Relaxed surfaces of LiAl3GaP3S2 (Cmc21)

Miller indices refer to the conventional cell with roughly a = 3.8 Å, b = 33.6 Å, c = 6.3 Å. A slab's termination, or an adsorbate's site, needn't be the most stable one. Unless it was free, the lattice is the bulk crystal's, which may come from another functional.

A (010) slab (6 Al, 2 Ga, 2 Li, 6 P and 4 S atoms), relaxed in r2SCAN:
20
Lattice="3.8135 0 0 0 6.3194 0 0 0 28.6093" pbc="T T F"
S 0 0.665 7.041
Li 0 3.025 7.327
Al 1.907 0.024 8.13
S 1.907 4.065 8.237
P 1.907 0.92 10.336
Ga 1.907 3.287 10.409
Al 0 0.154 11.487
P 0 4.098 11.522
P 0 0.936 13.724
Al 0 3.303 13.752
Al 1.907 0.144 14.858
P 1.907 4.096 14.885
P 1.907 0.938 17.088
Al 1.907 3.314 17.122
Ga 0 0.127 18.2
P 0 4.08 18.274
S 0 0.906 20.372
Al 0 3.184 20.479
Li 1.907 6.185 21.282
S 1.907 3.825 21.569
